Relaxed structures from a DFT study of interstitial O at the coincidence interface of Si-terminated CoSi2(111) with Si-terminated 3C-SiC(111)

They can include metastable forms and reference structures, such as a clean host or a free molecule. Learned potentials proposed many of the starting structures, and made any amorphous part.

A slab (C52Co36OSi124, net moment 1 μB), relaxed in r2SCAN with the first 53 atoms held:
213
Lattice="11.2757 0 0 -5.6379 9.765 0 0 0 33.52" pbc="T T F"
Si 0.004 0 13.895
Si 6.061 1.487 14.012
Si 0.769 2.977 14.017
Si 3.901 3.776 14.012
Si 6.963 4.503 14.012
Si -1.332 5.278 14.03
Si 1.738 5.97 14.03
Si -3.438 7.615 14.017
Si -0.395 8.283 14.03
Si 2.681 8.939 14.017
Si 2.999 0.852 14.07
Si 9.044 2.168 14.07
Si 4.882 6.745 14.07
C 9.593 0.386 14.632
C 1.181 1.268 14.632
C -0.994 3.494 14.591
C 2.13 4.197 14.561
C -3.062 5.826 14.561
C 3.115 7.154 14.591
C 6.151 8.112 14.632
C -2.11 8.883 14.591
C 0.944 9.508 14.561
C 4.352 2.074 14.696
C 7.309 2.729 14.696
C 5.264 4.963 14.696
C 0.004 6.51 14.671
Si 5.642 3.255 16.244
Si 0.004 0 16.348
Si -1.45 3.329 16.417
Si 2.08 3.745 16.365
Si -3.429 6.095 16.365
Si 3.485 6.842 16.417
Si -2.024 9.36 16.417
Si 1.361 9.69 16.365
Si 0.004 6.51 16.596
Co 0.56 2.131 16.913
Co 3.724 2.077 16.869
Co 7.621 2.183 16.869
Co 5.58 5.505 16.869
Co -4.067 8.218 16.913
Co 3.518 9.182 16.913
Co -1.726 5.23 17.536
Co 1.977 5.653 17.536
Co -0.24 8.648 17.536
Si 2.005 0.775 17.835
Si 9.608 1.346 17.835
Si 5.312 7.645 17.835
Si 5.624 1.184 17.851
Si 0.259 4.25 17.872
Si 3.857 4.306 17.851
Si 7.444 4.276 17.851
Si -2.081 7.419 17.872
Si 1.834 7.861 17.872
Si 0 -0.001 6.504
Si 3.037 0.752 6.504
Si 6.074 1.502 6.512
Si 9.109 2.252 6.503
Si 0.878 3.01 6.504
Si 3.914 3.759 6.513
Si 6.946 4.509 6.514
Si -1.298 5.26 6.5
Si 1.74 6.007 6.501
Si 4.777 6.759 6.506
Si -3.462 7.508 6.505
Si -0.429 8.264 6.5
Si 2.599 9.009 6.505
C 9.538 0.496 7.092
C 1.301 1.254 7.092
C 4.338 2.002 7.103
C 7.377 2.755 7.103
C -0.861 3.506 7.087
C 2.179 4.26 7.102
C 5.214 5.01 7.108
C -3.026 5.757 7.105
C 0.006 6.51 7.09
C 3.041 7.258 7.093
C 6.081 8.011 7.093
C -2.161 8.764 7.091
C 0.868 9.514 7.103
Si 9.538 0.494 8.994
Si 1.3 1.259 8.994
Si 4.335 2.005 9.007
Si 7.377 2.75 9.007
Si -0.864 3.506 8.991
Si 2.174 4.265 9.006
Si 5.214 5.011 9.01
Si -3.023 5.756 9.007
Si 0.005 6.51 8.994
Si 3.04 7.258 8.995
Si 6.084 8.012 8.995
Si -2.161 8.765 8.994
Si 0.865 9.511 9.006
C 4.766 0.251 9.623
C 7.804 0.992 9.617
C -0.443 1.754 9.595
C 2.599 2.514 9.616
C 5.641 3.255 9.615
C 8.682 3.998 9.622
C 0.434 4.76 9.608
C 3.479 5.516 9.624
C 6.522 6.261 9.618
C -1.725 7.013 9.61
C 1.305 7.757 9.61
C 4.345 8.502 9.597
C -3.891 9.274 9.597
Si 4.756 0.255 11.525
Si 7.801 0.972 11.515
Si -0.453 1.754 11.487
Si 2.584 2.526 11.515
Si 5.642 3.255 11.508
Si 8.683 3.988 11.525
Si 0.425 4.761 11.507
Si 3.487 5.523 11.525
Si 6.54 6.268 11.516
Si -1.722 7.02 11.508
Si 1.308 7.75 11.508
Si 4.352 8.493 11.488
Si -3.887 9.284 11.487
C 0.004 0 12.04
C 3.018 0.794 12.146
C 6.059 1.5 12.123
C 9.085 2.214 12.146
C 0.829 3.007 12.113
C 3.913 3.772 12.123
C 6.954 4.494 12.123
C -1.302 5.266 12.13
C 1.734 6.001 12.13
C 4.822 6.758 12.146
C -3.442 7.547 12.114
C -0.42 8.264 12.131
C 2.625 8.977 12.113
Si 0.163 2.139 19.316
Si 3.756 2.134 19.301
Si 7.548 2.179 19.303
Si 5.615 5.44 19.304
Si -3.858 8.552 19.315
Si 3.705 8.825 19.316
Si 1.87 5.355 19.683
Si -1.926 5.459 19.685
Si 0.054 8.696 19.684
Co 1.942 0.957 20.086
Co 5.679 1.129 20.125
Co 9.475 1.195 20.083
Co 3.784 4.274 20.125
Co 7.452 4.344 20.13
Co 1.936 7.572 20.145
Co 5.503 7.599 20.083
Co -0.037 4.289 20.158
Co -1.896 7.65 20.16
Si 7.589 0.055 20.932
Si 1.903 3.155 20.947
Si 7.427 6.537 20.932
Si 5.638 9.76 20.903
Si 3.81 0.04 21.007
Si 5.637 3.247 20.98
Si 9.335 3.273 20.992
Si 3.769 6.44 20.99
Si 0 6.503 21.007
Si 1.894 1.05 22.441
Si 9.414 1.099 22.44
Si 5.614 7.587 22.44
Si 5.652 1.093 22.475
Si 0.009 4.319 22.492
Si 3.77 4.314 22.474
Si 7.5 4.332 22.48
Si -1.875 7.608 22.494
Si 1.895 7.586 22.477
Co 1.897 3.215 23.235
Co 3.757 6.481 23.247
Co 7.51 6.515 23.206
Co 1.898 9.761 23.204
Co 5.642 9.756 23.201
Co 3.778 0.018 23.278
Co 5.634 3.243 23.267
Co 9.388 3.26 23.25
Co 0.01 6.503 23.255
Si -0.004 2.154 24.006
Si 7.522 2.158 24.038
Si -1.882 5.431 24.048
Si 5.641 5.42 24.037
Si -3.756 8.681 24.007
Si 3.759 8.661 24.009
Si 3.775 2.168 24.121
Si 1.877 5.399 24.053
Si 0.017 8.672 24.052
Si 1.879 3.223 25.535
Si -1.876 3.251 25.543
Si -3.756 6.508 25.518
Si 3.758 6.503 25.536
Si 5.6 9.733 25.504
Si 1.891 9.755 25.516
Si 5.621 3.236 25.58
Si 0.011 6.502 25.553
Si -1.884 9.763 25.558
Co 0.013 2.136 26.284
Co 7.524 2.171 26.321
Co -1.888 5.423 26.338
Co 1.881 5.38 26.343
Co 5.662 5.418 26.321
Co -3.772 8.69 26.285
Co -0.004 8.68 26.341
Co 3.744 8.662 26.296
Co 3.784 2.182 26.511
Si 5.737 1.04 26.989
Si 9.395 1.07 26.96
Si -0.022 4.322 26.972
Si 7.537 4.338 26.988
Si 3.788 4.436 26.992
Si -1.887 7.585 26.972
Si 1.876 7.569 27.004
Si 5.633 7.587 26.96
Si 1.769 1.006 27.119
O 2.861 1.648 28.109

A slab (C52Co36OSi124, net moment 1 μB), relaxed in r2SCAN with the first 53 atoms held:
213
Lattice="11.2757 0 0 -5.6379 9.765 0 0 0 33.52" pbc="T T F"
Si 0.004 0 13.895
Si 6.061 1.487 14.012
Si 0.769 2.977 14.017
Si 3.901 3.776 14.012
Si 6.963 4.503 14.012
Si -1.332 5.278 14.03
Si 1.738 5.97 14.03
Si -3.438 7.615 14.017
Si -0.395 8.283 14.03
Si 2.681 8.939 14.017
Si 2.999 0.852 14.07
Si 9.044 2.168 14.07
Si 4.882 6.745 14.07
C 9.593 0.386 14.632
C 1.181 1.268 14.632
C -0.994 3.494 14.591
C 2.13 4.197 14.561
C -3.062 5.826 14.561
C 3.115 7.154 14.591
C 6.151 8.112 14.632
C -2.11 8.883 14.591
C 0.944 9.508 14.561
C 4.352 2.074 14.696
C 7.309 2.729 14.696
C 5.264 4.963 14.696
C 0.004 6.51 14.671
Si 5.642 3.255 16.244
Si 0.004 0 16.348
Si -1.45 3.329 16.417
Si 2.08 3.745 16.365
Si -3.429 6.095 16.365
Si 3.485 6.842 16.417
Si -2.024 9.36 16.417
Si 1.361 9.69 16.365
Si 0.004 6.51 16.596
Co 0.56 2.131 16.913
Co 3.724 2.077 16.869
Co 7.621 2.183 16.869
Co 5.58 5.505 16.869
Co -4.067 8.218 16.913
Co 3.518 9.182 16.913
Co -1.726 5.23 17.536
Co 1.977 5.653 17.536
Co -0.24 8.648 17.536
Si 2.005 0.775 17.835
Si 9.608 1.346 17.835
Si 5.312 7.645 17.835
Si 5.624 1.184 17.851
Si 0.259 4.25 17.872
Si 3.857 4.306 17.851
Si 7.444 4.276 17.851
Si -2.081 7.419 17.872
Si 1.834 7.861 17.872
O 4.191 9.118 5.324
Si 3.008 0.726 6.45
Si 6.092 1.508 6.47
Si 0.845 3.011 6.47
Si 3.912 3.74 6.497
Si 6.938 4.509 6.52
Si -1.301 5.27 6.501
Si 1.75 6.015 6.49
Si 4.787 6.72 6.506
Si -3.472 7.518 6.495
Si -0.389 8.259 6.451
Si 2.885 9.047 6.514
Si 5.375 9.666 6.515
Si 9.101 2.257 6.605
C 1.203 1.19 6.948
C 0.988 9.502 6.955
C 4.326 1.972 7.067
C 7.362 2.765 7.122
C -0.868 3.525 7.107
C 2.172 4.247 7.08
C 5.208 4.981 7.116
C -3.036 5.766 7.099
C 0.016 6.513 7.081
C 3.065 7.257 7.093
C 6.06 8.002 7.095
C -2.141 8.759 7.059
C 9.516 0.595 7.355
Si 1.268 1.236 8.938
Si 4.332 1.992 8.973
Si 7.366 2.752 9.024
Si -0.863 3.514 9.009
Si 2.17 4.258 8.985
Si 5.209 5.001 9.011
Si -3.026 5.757 9.003
Si 0.009 6.513 8.984
Si 3.047 7.256 8.997
Si 6.079 8.006 8.999
Si -2.152 8.761 8.963
Si 0.907 9.507 8.95
Si 9.531 0.529 9.148
C 4.79 0.241 9.576
C -0.424 1.776 9.642
C 2.584 2.493 9.569
C 5.628 3.246 9.616
C 8.678 4.001 9.628
C 0.439 4.766 9.608
C 3.475 5.51 9.618
C 6.518 6.255 9.617
C -1.723 7.014 9.6
C 1.312 7.76 9.594
C 4.346 8.498 9.631
C -3.889 9.27 9.572
C 7.779 1.001 9.664
Si 4.765 0.25 11.502
Si 7.783 0.974 11.541
Si -0.437 1.764 11.512
Si 2.579 2.516 11.492
Si 5.633 3.251 11.507
Si 8.681 3.989 11.529
Si 0.429 4.765 11.507
Si 3.483 5.519 11.522
Si 6.539 6.264 11.515
Si -1.721 7.021 11.5
Si 1.309 7.755 11.501
Si 4.355 8.483 11.508
Si -3.885 9.284 11.473
C 0.009 -0.001 12.044
C 3.024 0.789 12.127
C 6.048 1.5 12.132
C 0.839 3.014 12.12
C 3.905 3.766 12.114
C 6.95 4.49 12.122
C -1.301 5.267 12.129
C 1.735 6.006 12.127
C -3.442 7.547 12.107
C -0.419 8.264 12.123
C 2.623 8.976 12.119
C 9.085 2.214 12.15
C 4.822 6.749 12.152
Si 0.162 2.143 19.316
Si 3.758 2.139 19.304
Si 7.553 2.184 19.304
Si 5.616 5.448 19.304
Si -3.858 8.559 19.316
Si 3.707 8.832 19.317
Si 1.871 5.367 19.683
Si -1.924 5.47 19.683
Si 0.062 8.709 19.683
Co 1.944 0.963 20.085
Co 5.684 1.141 20.128
Co 9.478 1.202 20.085
Co -0.04 4.3 20.149
Co 3.784 4.282 20.125
Co 7.457 4.354 20.127
Co 5.504 7.607 20.085
Co 1.94 7.583 20.151
Co -1.891 7.659 20.151
Si 0.004 0.003 20.915
Si 7.594 0.066 20.938
Si 1.899 3.163 20.936
Si 7.431 6.546 20.937
Si 3.814 0.048 20.997
Si 5.641 3.26 20.97
Si 9.338 3.281 20.996
Si 3.772 6.448 20.994
Si 0.003 6.513 21.005
Si 1.895 1.061 22.445
Si 9.424 1.108 22.445
Si 5.618 7.604 22.445
Si 5.657 1.099 22.478
Si 0 4.333 22.485
Si 3.769 4.328 22.476
Si 7.51 4.348 22.478
Si -1.876 7.609 22.486
Si 1.898 7.597 22.486
Co 0.008 0.002 23.216
Co 7.545 0.007 23.213
Co 1.88 3.239 23.212
Co -3.764 6.529 23.213
Co 3.783 0.008 23.257
Co -1.884 3.269 23.256
Co 5.645 3.259 23.253
Co 0.007 6.513 23.251
Co 3.762 6.496 23.255
Si -0.001 2.172 24.03
Si 3.761 2.173 24.039
Si 7.528 2.17 24.04
Si 5.646 5.434 24.039
Si -3.747 8.691 24.032
Si 3.77 8.675 24.03
Si -1.88 5.442 24.054
Si 1.877 5.415 24.052
Si 0.023 8.681 24.054
Si 0.008 0.003 25.533
Si 7.529 0.003 25.531
Si 1.884 3.255 25.53
Si -3.753 6.517 25.531
Si 0.008 6.513 25.547
Si 3.772 0 25.554
Si -1.873 3.264 25.553
Si 5.645 3.258 25.562
Si 3.76 6.511 25.552
Co 0.009 2.171 26.315
Co 3.764 2.177 26.322
Co 7.522 2.17 26.324
Co -1.88 5.436 26.343
Co 1.884 5.417 26.342
Co 5.65 5.429 26.323
Co -3.754 8.683 26.317
Co 0.019 8.686 26.343
Co 3.767 8.686 26.315
Si 1.888 1.086 26.974
Si 5.643 1.088 26.99
Si 9.406 1.09 26.975
Si -0.001 4.341 26.996
Si 3.768 4.345 26.989
Si 7.525 4.341 26.99
Si -1.868 7.608 26.997
Si 1.894 7.591 26.996
Si 5.644 7.599 26.974

A slab (C52Co36OSi124, net moment 10.7 μB), relaxed in r2SCAN with the first 53 atoms held:
213
Lattice="11.2757 0 0 -5.6379 9.765 0 0 0 33.52" pbc="T T F"
Si 0.004 0 13.895
Si 6.061 1.487 14.012
Si 0.769 2.977 14.017
Si 3.901 3.776 14.012
Si 6.963 4.503 14.012
Si -1.332 5.278 14.03
Si 1.738 5.97 14.03
Si -3.438 7.615 14.017
Si -0.395 8.283 14.03
Si 2.681 8.939 14.017
Si 2.999 0.852 14.07
Si 9.044 2.168 14.07
Si 4.882 6.745 14.07
C 9.593 0.386 14.632
C 1.181 1.268 14.632
C -0.994 3.494 14.591
C 2.13 4.197 14.561
C -3.062 5.826 14.561
C 3.115 7.154 14.591
C 6.151 8.112 14.632
C -2.11 8.883 14.591
C 0.944 9.508 14.561
C 4.352 2.074 14.696
C 7.309 2.729 14.696
C 5.264 4.963 14.696
C 0.004 6.51 14.671
Si 5.642 3.255 16.244
Si 0.004 0 16.348
Si -1.45 3.329 16.417
Si 2.08 3.745 16.365
Si -3.429 6.095 16.365
Si 3.485 6.842 16.417
Si -2.024 9.36 16.417
Si 1.361 9.69 16.365
Si 0.004 6.51 16.596
Co 0.56 2.131 16.913
Co 3.724 2.077 16.869
Co 7.621 2.183 16.869
Co 5.58 5.505 16.869
Co -4.067 8.218 16.913
Co 3.518 9.182 16.913
Co -1.726 5.23 17.536
Co 1.977 5.653 17.536
Co -0.24 8.648 17.536
Si 2.005 0.775 17.835
Si 9.608 1.346 17.835
Si 5.312 7.645 17.835
Si 5.624 1.184 17.851
Si 0.259 4.25 17.872
Si 3.857 4.306 17.851
Si 7.444 4.276 17.851
Si -2.081 7.419 17.872
Si 1.834 7.861 17.872
O 1.153 8.375 5.323
Si 3.055 0.76 6.463
Si 9.079 2.255 6.468
Si 0.871 2.995 6.489
Si 3.905 3.757 6.519
Si 6.939 4.518 6.514
Si -1.291 5.269 6.49
Si 1.748 5.969 6.493
Si 4.77 6.769 6.495
Si -3.427 7.507 6.454
Si -0.151 8.3 6.512
Si 2.337 8.916 6.515
Si 5.614 9.742 6.45
Si 6.067 1.512 6.608
C 9.443 0.435 6.947
C -2.046 8.754 6.948
C 1.291 1.23 7.061
C 4.323 2.014 7.126
C 7.373 2.775 7.124
C -0.871 3.498 7.072
C 2.172 4.233 7.111
C 5.202 5.019 7.105
C -3.022 5.764 7.095
C 0.028 6.509 7.09
C 3.02 7.25 7.089
C 6.099 8.011 7.066
C 0.841 9.613 7.358
Si 9.505 0.472 8.939
Si -2.121 8.762 8.94
Si 1.298 1.248 8.965
Si 4.323 2.008 9.027
Si 7.379 2.758 9.027
Si -0.87 3.502 8.976
Si 2.167 4.256 9.008
Si 5.21 5.014 9.008
Si -3.021 5.761 8.998
Si 0.011 6.508 8.996
Si 3.034 7.254 8.994
Si 6.091 8.009 8.969
Si 0.854 9.546 9.154
C -0.458 1.734 9.55
C 2.585 2.507 9.619
C 5.637 3.258 9.621
C 8.686 4.006 9.623
C 0.43 4.756 9.604
C 3.473 5.512 9.621
C 6.523 6.262 9.609
C -1.718 7.017 9.595
C 1.305 7.755 9.642
C 4.345 8.499 9.573
C -3.869 9.264 9.552
C 4.74 0.261 9.67
C 7.821 1.012 9.662
Si 7.817 0.982 11.539
Si -0.459 1.744 11.466
Si 2.576 2.523 11.516
Si 5.64 3.256 11.512
Si 8.686 3.993 11.526
Si 0.422 4.758 11.504
Si 3.485 5.52 11.525
Si 6.54 6.269 11.509
Si -1.721 7.025 11.501
Si 1.311 7.742 11.525
Si 4.353 8.494 11.475
Si -3.878 9.28 11.467
Si 4.737 0.258 11.551
C -5.629 9.762 12.025
C 6.058 1.501 12.128
C 0.821 3.002 12.103
C 3.909 3.769 12.122
C 6.954 4.496 12.121
C -1.302 5.271 12.127
C 1.734 5.994 12.136
C 4.821 6.758 12.139
C -3.441 7.548 12.106
C -0.422 8.264 12.136
C 2.629 8.977 12.117
C 3.007 0.795 12.154
C 9.094 2.221 12.153
Si 0.163 2.141 19.316
Si 3.759 2.137 19.304
Si 7.553 2.183 19.304
Si 5.618 5.446 19.305
Si -3.857 8.557 19.317
Si 3.708 8.831 19.317
Si 1.873 5.363 19.683
Si -1.923 5.466 19.683
Si 0.064 8.704 19.683
Co 1.946 0.961 20.085
Co 5.685 1.138 20.127
Co 9.478 1.199 20.085
Co 3.786 4.279 20.126
Co 7.458 4.351 20.127
Co 1.942 7.579 20.15
Co 5.506 7.605 20.084
Co -0.039 4.296 20.151
Co -1.889 7.656 20.15
Si 0.005 0 20.915
Si 7.596 0.062 20.937
Si 1.901 3.16 20.937
Si 7.432 6.544 20.937
Si 3.815 0.044 20.996
Si 5.643 3.256 20.97
Si 9.339 3.278 20.996
Si 3.774 6.445 20.994
Si 0.005 6.51 21.005
Si 1.897 1.057 22.445
Si 9.425 1.104 22.444
Si 5.62 7.601 22.444
Si 5.659 1.095 22.477
Si 0.002 4.329 22.486
Si 3.771 4.324 22.476
Si 7.512 4.344 22.478
Si -1.874 7.605 22.486
Si 1.9 7.593 22.485
Co 7.547 0.003 23.213
Co 1.882 3.235 23.212
Co -3.762 6.525 23.212
Co -5.628 9.764 23.216
Co 3.785 0.004 23.256
Co -1.882 3.265 23.256
Co 5.647 3.254 23.253
Co 0.009 6.509 23.251
Co 3.764 6.492 23.255
Si 0.001 2.169 24.03
Si 3.763 2.169 24.039
Si 7.53 2.166 24.039
Si 5.649 5.43 24.038
Si -3.745 8.687 24.031
Si 3.772 8.671 24.03
Si -1.877 5.439 24.053
Si 1.879 5.411 24.052
Si 0.025 8.678 24.053
Si 7.531 -0.001 25.53
Si 1.886 3.25 25.529
Si -3.75 6.513 25.53
Si 0.01 6.508 25.547
Si -5.628 9.764 25.532
Si -1.87 3.26 25.553
Si 5.647 3.254 25.562
Si 3.763 6.506 25.552
Si -1.864 9.761 25.553
Co 0.011 2.166 26.315
Co 3.766 2.173 26.322
Co 7.525 2.165 26.323
Co -1.878 5.432 26.342
Co 1.887 5.412 26.341
Co 5.652 5.424 26.322
Co -3.752 8.679 26.316
Co 0.022 8.682 26.342
Co 3.77 8.682 26.315
Si 1.891 1.081 26.974
Si 5.646 1.084 26.99
Si 9.408 1.086 26.975
Si 0.001 4.337 26.995
Si 3.771 4.34 26.989
Si 7.528 4.337 26.989
Si -1.866 7.603 26.996
Si 1.897 7.587 26.996
Si 5.646 7.595 26.974

A slab (C52Co36OSi124, net moment 10.6 μB), relaxed in r2SCAN with the first 53 atoms held:
213
Lattice="11.2757 0 0 -5.6379 9.765 0 0 0 33.52" pbc="T T F"
Si 0.004 0 13.895
Si 6.061 1.487 14.012
Si 0.769 2.977 14.017
Si 3.901 3.776 14.012
Si 6.963 4.503 14.012
Si -1.332 5.278 14.03
Si 1.738 5.97 14.03
Si -3.438 7.615 14.017
Si -0.395 8.283 14.03
Si 2.681 8.939 14.017
Si 2.999 0.852 14.07
Si 9.044 2.168 14.07
Si 4.882 6.745 14.07
C 9.593 0.386 14.632
C 1.181 1.268 14.632
C -0.994 3.494 14.591
C 2.13 4.197 14.561
C -3.062 5.826 14.561
C 3.115 7.154 14.591
C 6.151 8.112 14.632
C -2.11 8.883 14.591
C 0.944 9.508 14.561
C 4.352 2.074 14.696
C 7.309 2.729 14.696
C 5.264 4.963 14.696
C 0.004 6.51 14.671
Si 5.642 3.255 16.244
Si 0.004 0 16.348
Si -1.45 3.329 16.417
Si 2.08 3.745 16.365
Si -3.429 6.095 16.365
Si 3.485 6.842 16.417
Si -2.024 9.36 16.417
Si 1.361 9.69 16.365
Si 0.004 6.51 16.596
Co 0.56 2.131 16.913
Co 3.724 2.077 16.869
Co 7.621 2.183 16.869
Co 5.58 5.505 16.869
Co -4.067 8.218 16.913
Co 3.518 9.182 16.913
Co -1.726 5.23 17.536
Co 1.977 5.653 17.536
Co -0.24 8.648 17.536
Si 2.005 0.775 17.835
Si 9.608 1.346 17.835
Si 5.312 7.645 17.835
Si 5.624 1.184 17.851
Si 0.259 4.25 17.872
Si 3.857 4.306 17.851
Si 7.444 4.276 17.851
Si -2.081 7.419 17.872
Si 1.834 7.861 17.872
O 3.102 0.683 4.802
Si 3.051 0.764 6.346
Si 0.024 0.013 6.505
Si 6.047 1.531 6.498
Si 9.104 2.253 6.495
Si 0.879 2.992 6.503
Si 3.914 3.743 6.515
Si 6.941 4.502 6.505
Si -1.316 5.24 6.486
Si 1.762 6.002 6.482
Si 4.786 6.757 6.492
Si -3.46 7.507 6.498
Si 2.623 9.009 6.486
Si -0.452 8.276 6.801
C 0.004 6.516 7.047
C 9.544 0.498 7.088
C 1.323 1.252 7.089
C 4.328 1.999 7.113
C 7.375 2.75 7.108
C -0.863 3.505 7.089
C 2.173 4.259 7.092
C 5.21 5.01 7.104
C -3.031 5.753 7.103
C 3.044 7.26 7.088
C 6.085 8.015 7.085
C -2.169 8.766 7.1
C 0.863 9.516 7.059
Si 9.545 0.495 8.989
Si 1.305 1.263 8.976
Si 4.333 2.011 8.996
Si 7.373 2.753 9.006
Si -0.869 3.502 8.989
Si 2.177 4.261 8.998
Si 5.214 5.01 9.006
Si -3.027 5.751 9.006
Si 0.003 6.506 9.012
Si 3.046 7.257 8.991
Si 6.085 8.011 8.989
Si -2.172 8.766 9.015
Si 0.863 9.517 9.022
C 4.764 0.253 9.625
C 7.804 0.99 9.609
C -0.44 1.754 9.593
C 2.598 2.516 9.616
C 5.641 3.255 9.617
C 8.681 3.997 9.623
C 0.433 4.76 9.599
C 3.478 5.516 9.619
C 6.522 6.261 9.615
C -1.726 7.01 9.614
C 1.306 7.757 9.603
C 4.346 8.502 9.592
C -3.895 9.275 9.595
Si 4.755 0.258 11.529
Si 7.8 0.971 11.516
Si -0.453 1.753 11.483
Si 2.584 2.528 11.511
Si 5.642 3.257 11.507
Si 8.682 3.987 11.525
Si 0.425 4.761 11.508
Si 3.488 5.522 11.524
Si 6.54 6.268 11.515
Si -1.722 7.017 11.514
Si 1.309 7.75 11.511
Si 4.353 8.493 11.486
Si -3.888 9.286 11.488
C 0.004 0 12.038
C 3.018 0.795 12.143
C 6.059 1.5 12.122
C 9.085 2.213 12.141
C 0.829 3.008 12.108
C 3.913 3.772 12.122
C 6.954 4.495 12.122
C -1.302 5.264 12.129
C 1.734 6.001 12.127
C 4.822 6.758 12.142
C -3.442 7.547 12.112
C -0.42 8.263 12.128
C 2.625 8.976 12.109
Si 0.162 2.142 19.316
Si 3.758 2.139 19.304
Si 7.552 2.184 19.305
Si 5.616 5.447 19.305
Si -3.858 8.559 19.317
Si 3.708 8.832 19.317
Si 1.871 5.366 19.683
Si -1.925 5.47 19.683
Si 0.062 8.708 19.683
Co 1.945 0.963 20.084
Co 5.684 1.141 20.128
Co 9.477 1.201 20.085
Co -0.042 4.299 20.149
Co 3.784 4.281 20.125
Co 7.456 4.353 20.127
Co 5.504 7.606 20.085
Co 1.94 7.582 20.151
Co -1.891 7.659 20.151
Si 0.004 0.003 20.915
Si 7.594 0.065 20.938
Si 1.899 3.163 20.937
Si 7.431 6.546 20.937
Si 3.814 0.047 20.997
Si 5.641 3.26 20.971
Si 9.337 3.281 20.996
Si 3.772 6.448 20.995
Si 0.003 6.513 21.005
Si 1.895 1.06 22.445
Si 9.424 1.107 22.445
Si 5.618 7.604 22.445
Si 5.657 1.098 22.478
Si 0 4.333 22.485
Si 3.769 4.328 22.476
Si 7.51 4.347 22.478
Si -1.877 7.609 22.486
Si 1.898 7.597 22.486
Co 0.008 0.002 23.217
Co 7.545 0.006 23.213
Co 1.88 3.238 23.212
Co -3.764 6.529 23.213
Co 3.783 0.008 23.257
Co -1.885 3.269 23.257
Co 5.645 3.258 23.254
Co 0.007 6.512 23.251
Co 3.762 6.495 23.255
Si -0.001 2.172 24.031
Si 3.76 2.172 24.04
Si 7.528 2.169 24.041
Si 5.646 5.434 24.04
Si -3.747 8.691 24.032
Si 3.77 8.675 24.031
Si -1.88 5.442 24.054
Si 1.876 5.414 24.053
Si 0.023 8.681 24.054
Si 0.007 0.003 25.533
Si 7.529 0.003 25.531
Si 1.884 3.254 25.53
Si -3.753 6.517 25.531
Si 0.008 6.513 25.547
Si 3.771 0 25.554
Si -1.873 3.264 25.554
Si 5.645 3.258 25.563
Si 3.76 6.51 25.552
Co 0.009 2.171 26.316
Co 3.763 2.177 26.323
Co 7.522 2.169 26.325
Co -1.88 5.436 26.343
Co 1.884 5.417 26.342
Co 5.649 5.429 26.323
Co -3.754 8.683 26.317
Co 0.019 8.686 26.343
Co 3.767 8.686 26.316
Si 1.888 1.085 26.975
Si 5.643 1.088 26.991
Si 9.406 1.09 26.976
Si -0.002 4.341 26.997
Si 3.768 4.345 26.99
Si 7.525 4.341 26.99
Si -1.868 7.607 26.997
Si 1.894 7.591 26.997
Si 5.643 7.599 26.975
